Relaxed structures from a DFT study of the gas-phase protolysis Pt(CH3)2(cod) + HCOOH → Pt(HCOO)(CH3)(cod) + CH4; cod: 1,5-cyclooctadiene

They can include metastable forms and fragments. Learned potentials proposed many of the starting structures.

A free molecule (10 C, 16 H, 2 O and 1 Pt atoms, singlet), relaxed in ωB97X-D3(BJ):
29
pbc="F F F"
Pt -0.338 0.002 -0.922
C -1.922 -0.711 -1.981
H -1.544 -1.516 -2.632
H -2.311 0.097 -2.622
H -2.743 -1.108 -1.363
C -1.551 0.343 0.765
H -2.592 0.356 0.427
C -0.935 -0.92 0.88
H -1.546 -1.785 0.597
C 0.244 -1.229 1.798
H 0.146 -2.266 2.153
H 0.184 -0.598 2.696
C 1.609 -1.076 1.1
H 2.413 -0.975 1.851
H 1.825 -1.992 0.531
C 1.676 0.07 0.114
H 2.361 -0.084 -0.726
C 1.12 1.32 0.267
H 1.385 2.077 -0.479
C 0.415 1.807 1.52
H 0.839 1.303 2.399
H 0.633 2.877 1.651
C -1.112 1.614 1.463
H -1.56 2.455 0.91
H -1.544 1.648 2.479
O 1.457 -1.539 -2.697
C 1.229 -0.46 -3.226
H 1.653 -0.205 -4.223
O 0.51 0.497 -2.73

The products' complex (11 C, 20 H, 2 O and 1 Pt atoms, singlet), relaxed in ωB97X-D3(BJ):
34
pbc="F F F"
Pt 0.129 -0.647 -0.786
C 1.521 -0.116 -2.173
H 2.432 0.337 -1.749
H 1.048 0.607 -2.856
H 1.799 -1.01 -2.755
C 0.189 3.284 -1.04
H -0.15 4.213 -1.519
H 0.168 3.416 0.053
H 1.218 3.065 -1.361
C 1.09 0.375 0.795
H 1.669 1.18 0.333
C 1.619 -0.926 0.675
H 2.577 -1.022 0.153
C 1.265 -2.116 1.543
H 1.877 -2.099 2.463
H 1.567 -3.019 0.99
C -0.231 -2.216 1.894
H -0.462 -1.623 2.791
H -0.465 -3.259 2.154
C -1.136 -1.785 0.755
H -1.565 -2.579 0.135
C -1.657 -0.519 0.604
H -2.479 -0.387 -0.106
C -1.36 0.684 1.472
H -2.007 0.671 2.367
H -1.65 1.571 0.89
C 0.118 0.818 1.884
H 0.325 0.257 2.807
H 0.322 1.872 2.122
O -1.97 0.792 -2.354
C -1.842 -0.338 -2.806
H -2.443 -0.679 -3.679
O -1.046 -1.256 -2.359
H -0.471 2.455 -1.336

The reactants' complex (11 C, 20 H, 2 O and 1 Pt atoms, singlet), relaxed in ωB97X-D3(BJ):
34
pbc="F F F"
Pt 0.037 0.724 -0.615
C -1.493 1.082 -1.946
H -2.42 0.546 -1.675
H -1.711 2.165 -1.907
H -1.248 0.844 -2.992
C 1.323 1.202 -2.147
H 2.37 1.283 -1.808
H 1.291 0.46 -2.962
H 1.031 2.17 -2.588
C -1.344 0.964 1.117
H -2.204 1.489 0.686
C -1.248 -0.393 0.874
H -2.011 -0.849 0.238
C -0.401 -1.37 1.672
H -0.917 -2.34 1.674
H -0.352 -1.041 2.721
C 1.013 -1.581 1.097
H 0.958 -2.343 0.307
H 1.682 -1.991 1.876
C 1.64 -0.344 0.491
H 2.399 -0.537 -0.274
C 1.568 0.941 1.005
H 2.257 1.683 0.589
C 0.897 1.309 2.319
H 0.973 0.466 3.019
H 1.462 2.133 2.781
C -0.569 1.75 2.153
H -0.59 2.807 1.842
H -1.092 1.706 3.126
O -1.316 -3 -1.024
C -0.81 -2.977 -2.118
H -0.812 -3.839 -2.817
O -0.17 -1.946 -2.664
H -0.196 -1.172 -2.051
